Relaxed structures from a DFT study of Ag on Cu's site at the 1/2⟨110⟩ edge dislocation in Cu (Fm-3m)

They can include metastable forms and reference structures, such as a clean host or a free molecule. Learned potentials proposed many of the starting structures, and made any amorphous part.

The defect in the dipole's cell (AgCu743), relaxed in PBEsol with the first 500 atoms held:
744
Lattice="39.2928 0 0 0.0652 24.6673 2.1821 0 0 8.7284" pbc="T T T"
Cu 5.089 1.185 0.643
Cu 7.713 1.241 0.63
Cu 12.999 1.242 0.629
Cu 15.63 1.194 0.639
Cu 10.354 1.254 0.627
Cu 18.799 7.198 0.646
Cu 26.096 0.787 0.714
Cu 28.706 0.751 0.716
Cu 31.32 0.75 0.717
Cu 33.928 0.782 0.716
Cu 23.487 0.863 0.704
Cu 36.534 0.855 0.705
Cu 20.872 0.974 0.684
Cu 39.145 0.963 0.687
Cu 2.47 1.083 0.664
Cu 18.251 1.096 0.66
Cu 4.413 7.314 0.707
Cu 16.393 7.328 0.745
Cu 6.801 7.376 0.841
Cu 14.007 7.36 0.882
Cu 9.194 7.347 0.952
Cu 11.606 7.337 0.968
Cu 11.69 3.262 1.247
Cu 1.09 3.043 1.344
Cu 19.637 3.057 1.338
Cu 3.714 3.163 1.313
Cu 6.355 3.248 1.277
Cu 14.358 3.248 1.267
Cu 17.007 3.177 1.303
Cu 9.016 3.266 1.251
Cu 35.009 8.998 1.342
Cu 27.433 2.8 1.384
Cu 30.016 2.782 1.385
Cu 32.599 2.797 1.386
Cu 35.184 2.846 1.381
Cu 22.25 2.94 1.364
Cu 24.846 2.852 1.379
Cu 37.776 2.931 1.367
Cu 37.483 9.075 1.36
Cu 0.648 9.191 1.385
Cu 3.089 9.328 1.43
Cu 37.361 15.303 1.44
Cu 5.526 9.432 1.498
Cu 15.269 9.433 1.52
Cu 0.508 15.44 1.487
Cu 2.964 15.559 1.514
Cu 5.437 15.64 1.531
Cu 7.921 15.679 1.546
Cu 12.893 15.679 1.548
Cu 10.399 9.442 1.607
Cu 12.832 9.444 1.587
Cu 7.966 9.455 1.571
Cu 10.407 15.689 1.554
Cu 10.356 5.27 1.825
Cu 13.034 5.269 1.841
Cu 4.961 5.233 1.935
Cu 15.742 5.24 1.909
Cu 7.671 5.276 1.856
Cu 21.044 5.02 2.031
Cu 38.989 5.01 2.039
Cu 2.3 5.124 2.001
Cu 18.425 5.138 1.986
Cu 28.745 4.833 2.072
Cu 31.298 4.831 2.073
Cu 23.625 4.925 2.056
Cu 26.189 4.862 2.068
Cu 33.853 4.858 2.071
Cu 36.414 4.918 2.061
Cu 36.209 11.102 2.103
Cu 38.665 11.208 2.132
Cu 1.818 11.341 2.164
Cu 4.266 11.46 2.203
Cu 6.72 11.522 2.248
Cu 36.041 17.319 2.158
Cu 38.456 17.451 2.243
Cu 32.718 23.4 2.246
Cu 35.344 23.451 2.234
Cu 37.963 23.549 2.213
Cu 1.288 23.669 2.191
Cu 19.561 23.681 2.189
Cu 3.9 23.779 2.171
Cu 16.947 23.789 2.17
Cu 6.506 23.856 2.16
Cu 9.114 23.892 2.158
Cu 11.727 23.894 2.159
Cu 14.338 23.862 2.16
Cu 9.175 11.532 2.286
Cu 11.625 11.528 2.291
Cu 14.078 11.518 2.26
Cu 1.626 17.575 2.27
Cu 4.123 17.67 2.273
Cu 6.636 17.729 2.274
Cu 14.188 17.732 2.275
Cu 9.154 17.755 2.276
Cu 11.671 17.755 2.277
Cu 3.779 1.138 2.835
Cu 6.399 1.22 2.817
Cu 14.316 1.224 2.814
Cu 16.941 1.15 2.831
Cu 9.031 1.251 2.81
Cu 11.678 1.251 2.809
Cu 32.547 6.896 2.782
Cu 35.064 6.934 2.784
Cu 37.572 7.008 2.784
Cu 0.765 7.115 2.794
Cu 3.209 7.248 2.841
Cu 30.013 0.746 2.898
Cu 24.791 0.82 2.893
Cu 27.4 0.765 2.898
Cu 32.625 0.761 2.899
Cu 35.231 0.814 2.894
Cu 22.18 0.915 2.877
Cu 37.838 0.906 2.879
Cu 1.16 1.023 2.858
Cu 19.562 1.036 2.854
Cu 17.591 7.269 2.869
Cu 37.408 13.226 2.871
Cu 0.561 13.357 2.907
Cu 3.01 13.484 2.937
Cu 5.608 7.36 2.953
Cu 15.2 7.36 2.996
Cu 5.47 13.57 2.965
Cu 7.936 13.607 2.993
Cu 10.403 13.612 3.007
Cu 12.869 13.604 2.997
Cu 0.148 19.567 3.039
Cu 2.738 19.674 3.008
Cu 5.306 19.753 2.991
Cu 7.864 19.8 2.985
Cu 10.417 19.815 2.985
Cu 12.971 19.803 2.987
Cu 15.529 19.76 2.993
Cu 12.81 7.347 3.118
Cu 7.995 7.365 3.088
Cu 36.807 19.45 3.092
Cu 10.399 7.336 3.155
Cu 7.683 3.263 3.444
Cu 10.353 3.264 3.428
Cu 13.026 3.259 3.437
Cu 20.946 2.996 3.534
Cu 39.077 2.984 3.539
Cu 2.4 3.104 3.512
Cu 18.324 3.12 3.504
Cu 5.032 3.214 3.477
Cu 15.685 3.222 3.467
Cu 33.767 8.975 3.517
Cu 36.248 9.031 3.533
Cu 26.14 2.821 3.565
Cu 28.725 2.787 3.567
Cu 31.308 2.786 3.568
Cu 33.891 2.817 3.567
Cu 23.549 2.892 3.555
Cu 36.479 2.884 3.558
Cu 38.715 9.129 3.553
Cu 1.87 9.259 3.587
Cu 4.307 9.389 3.643
Cu 36.143 15.245 3.589
Cu 38.58 15.371 3.648
Cu 14.05 9.445 3.74
Cu 16.489 9.4 3.664
Cu 6.747 9.452 3.719
Cu 1.733 15.503 3.684
Cu 4.199 15.605 3.705
Cu 6.678 15.664 3.721
Cu 9.164 15.687 3.733
Cu 11.65 15.686 3.735
Cu 14.135 15.665 3.723
Cu 38.032 21.527 3.731
Cu 1.356 21.648 3.703
Cu 3.956 21.751 3.683
Cu 6.545 21.821 3.673
Cu 14.296 21.827 3.674
Cu 16.885 21.76 3.683
Cu 9.128 21.856 3.671
Cu 11.711 21.858 3.672
Cu 9.183 9.448 3.778
Cu 11.615 9.441 3.786
Cu 35.399 21.422 3.766
Cu 9.018 5.274 4.016
Cu 11.693 5.269 4.009
Cu 17.093 5.196 4.133
Cu 6.315 5.265 4.074
Cu 14.385 5.262 4.051
Cu 24.909 4.889 4.246
Cu 35.132 4.884 4.25
Cu 22.338 4.968 4.228
Cu 37.699 4.961 4.234
Cu 0.993 5.065 4.204
Cu 19.741 5.077 4.194
Cu 3.622 5.183 4.154
Cu 27.468 4.844 4.253
Cu 30.021 4.828 4.255
Cu 32.575 4.841 4.255
Cu 34.978 11.068 4.271
Cu 37.438 11.149 4.3
Cu 0.595 11.273 4.329
Cu 5.203 23.822 4.347
Cu 15.642 23.831 4.346
Cu 7.809 23.879 4.34
Cu 10.42 23.897 4.341
Cu 13.033 23.882 4.341
Cu 3.041 11.406 4.365
Cu 5.492 11.499 4.407
Cu 15.305 11.501 4.418
Cu 37.243 17.382 4.391
Cu 0.389 17.517 4.444
Cu 31.399 23.391 4.43
Cu 34.033 23.419 4.424
Cu 36.653 23.495 4.406
Cu 39.272 23.609 4.384
Cu 2.595 23.727 4.363
Cu 18.253 23.739 4.361
Cu 7.948 11.531 4.452
Cu 10.4 11.53 4.475
Cu 12.851 11.526 4.461
Cu 2.872 17.626 4.455
Cu 5.379 17.704 4.455
Cu 7.895 17.745 4.457
Cu 12.93 17.747 4.459
Cu 10.413 17.758 4.459
Cu 20.872 0.974 5.048
Cu 2.47 1.083 5.029
Cu 18.251 1.096 5.024
Cu 5.089 1.185 5.007
Cu 7.713 1.241 4.994
Cu 12.999 1.242 4.993
Cu 15.63 1.194 5.003
Cu 10.354 1.254 4.991
Cu 31.288 6.888 4.963
Cu 33.806 6.911 4.966
Cu 36.32 6.966 4.966
Cu 38.819 7.058 4.969
Cu 1.993 7.179 4.992
Cu 18.799 7.198 5.011
Cu 36.183 13.174 5.033
Cu 26.096 0.787 5.079
Cu 28.706 0.751 5.08
Cu 31.32 0.75 5.081
Cu 33.928 0.782 5.08
Cu 23.487 0.863 5.068
Cu 36.534 0.855 5.07
Cu 39.145 0.963 5.051
Cu 4.413 7.314 5.071
Cu 16.393 7.328 5.109
Cu 38.631 13.289 5.072
Cu 1.784 13.423 5.105
Cu 4.239 13.533 5.133
Cu 6.801 7.376 5.206
Cu 14.007 7.36 5.246
Cu 6.703 13.594 5.162
Cu 9.17 13.612 5.185
Cu 11.636 13.61 5.187
Cu 14.101 13.593 5.167
Cu 38.132 19.508 5.243
Cu 1.447 19.623 5.204
Cu 4.023 19.717 5.18
Cu 6.586 19.781 5.169
Cu 9.141 19.811 5.166
Cu 11.694 19.812 5.167
Cu 14.249 19.785 5.171
Cu 9.194 7.347 5.316
Cu 11.606 7.337 5.332
Cu 35.464 19.403 5.313
Cu 6.355 3.248 5.641
Cu 14.358 3.248 5.632
Cu 9.016 3.266 5.615
Cu 11.69 3.262 5.612
Cu 27.433 2.8 5.749
Cu 35.184 2.846 5.746
Cu 22.25 2.94 5.728
Cu 24.846 2.852 5.743
Cu 37.776 2.931 5.731
Cu 1.09 3.043 5.708
Cu 19.637 3.057 5.702
Cu 3.714 3.163 5.677
Cu 17.007 3.177 5.668
Cu 35.009 8.998 5.707
Cu 37.483 9.075 5.724
Cu 30.016 2.782 5.75
Cu 32.599 2.797 5.75
Cu 0.648 9.191 5.75
Cu 3.089 9.328 5.794
Cu 37.361 15.303 5.804
Cu 5.526 9.432 5.862
Cu 15.269 9.433 5.884
Cu 7.966 9.455 5.936
Cu 0.508 15.44 5.851
Cu 2.964 15.559 5.878
Cu 5.437 15.64 5.896
Cu 7.921 15.679 5.91
Cu 10.407 15.689 5.918
Cu 12.893 15.679 5.912
Cu 36.717 21.469 5.93
Cu 39.343 21.589 5.898
Cu 2.658 21.703 5.874
Cu 5.251 21.791 5.859
Cu 7.837 21.843 5.854
Cu 13.003 21.847 5.855
Cu 15.589 21.798 5.86
Cu 10.42 21.861 5.854
Cu 10.399 9.442 5.971
Cu 12.832 9.444 5.951
Cu 34.075 21.391 5.966
Cu 7.671 5.276 6.22
Cu 10.356 5.27 6.189
Cu 13.034 5.268 6.205
Cu 18.425 5.138 6.35
Cu 4.961 5.233 6.299
Cu 15.742 5.24 6.273
Cu 28.745 4.833 6.436
Cu 31.298 4.831 6.437
Cu 23.625 4.925 6.421
Cu 26.189 4.862 6.432
Cu 33.853 4.858 6.435
Cu 36.414 4.918 6.425
Cu 21.044 5.02 6.395
Cu 38.989 5.01 6.403
Cu 2.3 5.124 6.365
Cu 36.209 11.102 6.468
Cu 38.665 11.208 6.496
Cu 1.818 11.341 6.528
Cu 36.041 17.319 6.522
Cu 3.9 23.779 6.536
Cu 16.947 23.789 6.534
Cu 6.506 23.856 6.524
Cu 9.114 23.892 6.523
Cu 11.727 23.894 6.523
Cu 14.338 23.862 6.525
Cu 4.266 11.46 6.567
Cu 6.72 11.522 6.612
Cu 9.175 11.532 6.65
Cu 14.078 11.518 6.624
Cu 38.456 17.451 6.607
Cu 1.626 17.575 6.634
Cu 4.123 17.67 6.637
Cu 6.636 17.729 6.638
Cu 14.188 17.732 6.639
Cu 9.154 17.755 6.641
Cu 11.671 17.755 6.642
Cu 32.718 23.4 6.61
Cu 35.344 23.451 6.598
Cu 37.963 23.549 6.577
Cu 1.288 23.669 6.555
Cu 19.561 23.681 6.553
Cu 11.625 11.528 6.655
Cu 32.547 6.896 7.146
Cu 35.064 6.934 7.148
Cu 37.572 7.008 7.148
Cu 22.18 0.915 7.241
Cu 37.838 0.906 7.243
Cu 1.16 1.023 7.222
Cu 19.562 1.036 7.218
Cu 3.779 1.138 7.199
Cu 6.399 1.22 7.181
Cu 14.316 1.224 7.178
Cu 16.941 1.15 7.195
Cu 9.031 1.251 7.173
Cu 11.678 1.251 7.173
Cu 0.765 7.115 7.157
Cu 3.209 7.248 7.204
Cu 17.591 7.269 7.233
Cu 37.408 13.226 7.235
Cu 30.013 0.746 7.262
Cu 24.791 0.82 7.256
Cu 27.4 0.765 7.262
Cu 32.625 0.761 7.263
Cu 35.231 0.814 7.258
Cu 5.608 7.36 7.316
Cu 0.561 13.357 7.271
Cu 3.01 13.484 7.302
Cu 5.47 13.57 7.33
Cu 7.864 19.8 7.349
Cu 10.417 19.815 7.349
Cu 15.2 7.36 7.36
Cu 7.936 13.607 7.357
Cu 10.403 13.612 7.371
Cu 12.869 13.604 7.362
Cu 0.148 19.567 7.403
Cu 2.738 19.674 7.372
Cu 5.306 19.753 7.355
Cu 12.971 19.803 7.351
Cu 15.529 19.76 7.357
Cu 10.399 7.336 7.519
Cu 12.809 7.347 7.482
Cu 7.995 7.365 7.452
Cu 36.807 19.45 7.456
Cu 5.032 3.214 7.841
Cu 15.685 3.222 7.83
Cu 7.683 3.263 7.808
Cu 10.353 3.264 7.792
Cu 13.026 3.259 7.801
Cu 26.14 2.821 7.929
Cu 28.725 2.787 7.931
Cu 31.308 2.786 7.932
Cu 33.891 2.817 7.931
Cu 23.549 2.892 7.919
Cu 36.479 2.884 7.921
Cu 20.946 2.996 7.898
Cu 39.077 2.984 7.902
Cu 2.4 3.104 7.875
Cu 18.324 3.12 7.868
Cu 33.767 8.975 7.881
Cu 36.248 9.031 7.896
Cu 38.715 9.129 7.917
Cu 1.87 9.259 7.951
Cu 4.307 9.389 8.007
Cu 16.489 9.4 8.028
Cu 36.143 15.245 7.954
Cu 38.58 15.371 8.013
Cu 1.733 15.503 8.049
Cu 3.956 21.751 8.048
Cu 6.545 21.821 8.037
Cu 14.296 21.827 8.038
Cu 16.885 21.76 8.048
Cu 9.128 21.856 8.036
Cu 11.711 21.858 8.036
Cu 9.183 9.448 8.142
Cu 14.05 9.445 8.104
Cu 6.747 9.452 8.083
Cu 4.199 15.605 8.07
Cu 6.678 15.664 8.086
Cu 9.164 15.687 8.098
Cu 11.65 15.686 8.099
Cu 14.135 15.665 8.088
Cu 35.399 21.422 8.13
Cu 38.032 21.527 8.095
Cu 1.356 21.648 8.067
Cu 11.615 9.441 8.15
Cu 6.315 5.265 8.438
Cu 9.018 5.274 8.38
Cu 11.693 5.269 8.373
Cu 14.385 5.262 8.414
Cu 3.622 5.183 8.518
Cu 17.093 5.196 8.497
Cu 27.468 4.844 8.616
Cu 30.021 4.828 8.618
Cu 32.575 4.841 8.619
Cu 24.909 4.889 8.609
Cu 35.132 4.884 8.613
Cu 22.338 4.968 8.592
Cu 37.699 4.961 8.597
Cu 0.993 5.065 8.568
Cu 19.741 5.077 8.558
Cu 34.978 11.068 8.635
Cu 37.438 11.149 8.663
Cu 0.595 11.273 8.693
Cu 3.041 11.406 8.729
Cu 39.272 23.609 8.749
Cu 2.595 23.727 8.727
Cu 18.253 23.739 8.725
Cu 5.203 23.822 8.711
Cu 15.642 23.831 8.711
Cu 7.809 23.879 8.705
Cu 10.42 23.897 8.706
Cu 13.033 23.882 8.706
Cu 5.492 11.499 8.771
Cu 7.948 11.531 8.816
Cu 10.4 11.53 8.839
Cu 12.851 11.526 8.825
Cu 15.305 11.501 8.782
Cu 37.243 17.382 8.756
Cu 0.389 17.517 8.809
Cu 2.872 17.626 8.82
Cu 5.379 17.704 8.82
Cu 7.895 17.745 8.822
Cu 12.93 17.747 8.823
Cu 10.413 17.758 8.824
Cu 31.399 23.391 8.795
Cu 34.033 23.419 8.789
Cu 36.653 23.495 8.771
Cu 31.288 6.888 9.327
Cu 33.806 6.911 9.329
Cu 36.32 6.966 9.33
Cu 38.819 7.058 9.332
Cu 1.993 7.179 9.356
Cu 36.183 13.174 9.398
Cu 38.631 13.289 9.437
Cu 1.784 13.423 9.47
Cu 4.239 13.533 9.498
Cu 6.703 13.594 9.527
Cu 9.17 13.612 9.549
Cu 14.101 13.593 9.532
Cu 4.023 19.717 9.545
Cu 6.586 19.781 9.534
Cu 9.141 19.811 9.531
Cu 11.694 19.812 9.532
Cu 14.249 19.785 9.536
Cu 11.636 13.61 9.552
Cu 38.132 19.508 9.608
Cu 1.447 19.623 9.568
Cu 35.464 19.403 9.677
Cu 2.658 21.703 10.239
Cu 5.251 21.791 10.224
Cu 7.837 21.843 10.218
Cu 13.003 21.847 10.22
Cu 15.589 21.798 10.224
Cu 10.42 21.861 10.219
Cu 34.075 21.391 10.331
Cu 36.717 21.469 10.295
Cu 39.343 21.589 10.263
Cu 25.07 8.992 1.347
Cu 27.554 8.958 1.33
Cu 30.038 8.954 1.321
Cu 32.525 8.962 1.328
Cu 22.597 9.075 1.367
Cu 20.146 9.206 1.397
Cu 17.708 9.345 1.447
Ag 25.175 15.216 1.362
Cu 34.928 15.207 1.37
Cu 22.669 15.317 1.44
Cu 20.269 15.451 1.481
Cu 15.37 15.644 1.532
Cu 17.832 15.569 1.51
Cu 28.858 17.311 1.909
Cu 31.266 17.303 1.918
Cu 26.463 17.343 2.003
Cu 33.658 17.27 2.021
Cu 26.348 11.034 2.08
Cu 28.812 11.033 2.054
Cu 31.278 11.031 2.053
Cu 33.745 11.046 2.075
Cu 23.88 11.089 2.111
Cu 21.429 11.219 2.136
Cu 24.037 17.39 2.148
Cu 18.982 11.356 2.17
Cu 16.532 11.468 2.212
Cu 21.631 17.464 2.233
Cu 27.435 23.41 2.245
Cu 30.079 23.393 2.25
Cu 24.803 23.463 2.234
Cu 22.179 23.562 2.213
Cu 19.182 17.588 2.268
Cu 16.694 17.679 2.273
Cu 24.998 6.935 2.785
Cu 27.513 6.896 2.782
Cu 30.03 6.886 2.78
Cu 22.493 7.013 2.788
Cu 20.019 7.13 2.805
Cu 27.598 13.12 2.782
Cu 30.052 13.114 2.764
Cu 32.503 13.112 2.783
Cu 34.957 13.138 2.828
Cu 25.142 13.096 2.861
Cu 22.692 13.237 2.87
Cu 20.241 13.369 2.904
Cu 17.791 13.493 2.936
Cu 15.333 13.572 2.969
Cu 20.69 19.583 3.045
Cu 18.097 19.687 3.011
Cu 23.327 19.488 3.11
Cu 26.039 19.408 3.189
Cu 28.737 19.379 3.224
Cu 31.411 19.372 3.225
Cu 34.109 19.376 3.173
Cu 23.832 9.03 3.541
Cu 26.311 8.973 3.522
Cu 28.795 8.958 3.506
Cu 31.281 8.956 3.505
Cu 28.851 15.204 3.46
Cu 31.277 15.198 3.459
Cu 33.708 15.19 3.514
Cu 21.37 9.141 3.562
Cu 18.926 9.277 3.601
Cu 26.426 15.193 3.561
Cu 23.932 15.256 3.621
Cu 21.501 15.383 3.644
Cu 19.063 15.515 3.681
Cu 16.607 15.612 3.704
Cu 22.101 21.546 3.737
Cu 19.486 21.661 3.704
Cu 24.746 21.443 3.77
Cu 27.409 21.395 3.8
Cu 30.077 21.382 3.811
Cu 32.747 21.38 3.799
Cu 27.65 17.299 4.127
Cu 30.058 17.311 4.083
Cu 32.463 17.284 4.142
Cu 27.579 11.04 4.246
Cu 30.045 11.031 4.231
Cu 32.512 11.035 4.243
Cu 25.254 17.291 4.242
Cu 25.113 11.058 4.287
Cu 22.655 11.159 4.305
Cu 20.204 11.286 4.333
Cu 34.848 17.279 4.274
Cu 17.757 11.418 4.371
Cu 22.85 17.4 4.371
Cu 20.419 17.529 4.439
Cu 26.118 23.43 4.422
Cu 28.756 23.397 4.43
Cu 23.491 23.507 4.407
Cu 20.868 23.623 4.384
Cu 17.944 17.638 4.454
Cu 15.443 17.71 4.457
Cu 28.827 13.115 4.949
Cu 26.255 6.912 4.966
Cu 28.771 6.889 4.962
Cu 23.743 6.97 4.969
Cu 21.252 7.068 4.974
Cu 26.374 13.118 5.002
Cu 31.277 13.111 4.95
Cu 33.73 13.119 4.986
Cu 23.913 13.177 5.044
Cu 21.462 13.297 5.067
Cu 19.016 13.434 5.102
Cu 16.563 13.539 5.134
Cu 19.389 19.637 5.208
Cu 16.811 19.728 5.183
Cu 24.686 19.416 5.321
Cu 22.003 19.522 5.256
Cu 27.401 19.383 5.388
Cu 30.074 19.376 5.413
Cu 32.755 19.368 5.389
Cu 30.062 15.203 5.632
Cu 25.07 8.998 5.715
Cu 27.553 8.965 5.694
Cu 30.039 8.953 5.685
Cu 32.525 8.961 5.692
Cu 22.599 9.083 5.731
Cu 25.18 15.216 5.725
Cu 27.636 15.199 5.666
Cu 32.49 15.19 5.662
Cu 34.926 15.206 5.734
Cu 20.144 9.205 5.76
Cu 17.707 9.345 5.811
Cu 22.721 15.311 5.788
Cu 20.288 15.45 5.845
Cu 15.372 15.644 5.896
Cu 17.839 15.568 5.875
Cu 23.425 21.477 5.933
Cu 20.793 21.6 5.901
Cu 18.183 21.715 5.875
Cu 26.075 21.406 5.963
Cu 28.742 21.386 5.99
Cu 31.413 21.379 5.99
Cu 28.849 17.308 6.275
Cu 31.261 17.301 6.282
Cu 26.347 11.048 6.447
Cu 28.815 11.031 6.415
Cu 31.28 11.03 6.416
Cu 33.746 11.046 6.438
Cu 26.447 17.294 6.355
Cu 33.656 17.269 6.385
Cu 23.881 11.106 6.477
Cu 21.424 11.215 6.498
Cu 18.979 11.354 6.533
Cu 24.053 17.328 6.483
Cu 16.531 11.467 6.575
Cu 21.645 17.458 6.597
Cu 19.189 17.587 6.631
Cu 16.697 17.678 6.638
Cu 27.434 23.408 6.609
Cu 30.078 23.392 6.613
Cu 24.803 23.46 6.597
Cu 22.181 23.559 6.577
Cu 24.998 6.935 7.149
Cu 27.513 6.896 7.145
Cu 30.031 6.884 7.144
Cu 27.608 13.111 7.149
Cu 30.056 13.112 7.126
Cu 32.505 13.111 7.146
Cu 22.493 7.013 7.151
Cu 20.018 7.127 7.168
Cu 25.143 13.145 7.201
Cu 34.958 13.138 7.192
Cu 22.68 13.226 7.232
Cu 20.236 13.365 7.267
Cu 17.789 13.492 7.3
Cu 15.332 13.572 7.333
Cu 20.693 19.578 7.41
Cu 18.098 19.685 7.375
Cu 26.056 19.408 7.533
Cu 34.109 19.376 7.537
Cu 23.345 19.455 7.467
Cu 28.741 19.379 7.589
Cu 31.411 19.371 7.589
Cu 26.424 15.206 7.831
Cu 28.854 15.202 7.819
Cu 31.278 15.197 7.821
Cu 23.831 9.028 7.902
Cu 26.312 8.97 7.884
Cu 28.798 8.952 7.868
Cu 31.283 8.954 7.869
Cu 21.366 9.134 7.924
Cu 33.708 15.19 7.877
Cu 23.931 15.255 7.892
Cu 18.924 9.276 7.965
Cu 21.504 15.376 8.002
Cu 19.065 15.513 8.042
Cu 16.607 15.611 8.067
Cu 24.747 21.438 8.131
Cu 22.11 21.534 8.096
Cu 19.487 21.659 8.068
Cu 27.41 21.398 8.163
Cu 30.078 21.382 8.175
Cu 32.747 21.38 8.163
Cu 30.057 17.31 8.447
Cu 27.645 17.296 8.491
Cu 32.462 17.283 8.505
Cu 27.588 11.021 8.607
Cu 30.05 11.027 8.595
Cu 32.514 11.034 8.608
Cu 25.114 11.053 8.638
Cu 25.253 17.345 8.581
Cu 34.848 17.278 8.638
Cu 22.644 11.138 8.664
Cu 20.2 11.283 8.697
Cu 17.756 11.418 8.736
Cu 22.857 17.378 8.738
Cu 20.871 23.619 8.747
Cu 20.423 17.524 8.801
Cu 17.946 17.637 8.818
Cu 15.443 17.71 8.82
Cu 26.116 23.43 8.787
Cu 28.756 23.398 8.794
Cu 23.491 23.506 8.77
Cu 26.255 6.91 9.33
Cu 28.772 6.887 9.326
Cu 23.743 6.968 9.332
Cu 21.251 7.066 9.339
Cu 26.396 13.072 9.339
Cu 28.839 13.108 9.314
Cu 31.283 13.11 9.314
Cu 23.891 13.124 9.386
Cu 33.732 13.118 9.35
Cu 21.454 13.293 9.433
Cu 19.012 13.433 9.466
Cu 16.561 13.539 9.499
Cu 16.812 19.727 9.547
Cu 22.013 19.514 9.615
Cu 19.393 19.634 9.571
Cu 24.693 19.439 9.688
Cu 27.403 19.395 9.748
Cu 30.077 19.378 9.776
Cu 32.756 19.368 9.752
Cu 27.682 15.201 10.018
Cu 30.079 15.203 9.997
Cu 32.497 15.19 10.027
Cu 18.185 21.714 10.238
Cu 26.077 21.413 10.333
Cu 23.422 21.487 10.297
Cu 20.797 21.598 10.262
Cu 28.745 21.39 10.356
Cu 31.414 21.38 10.354
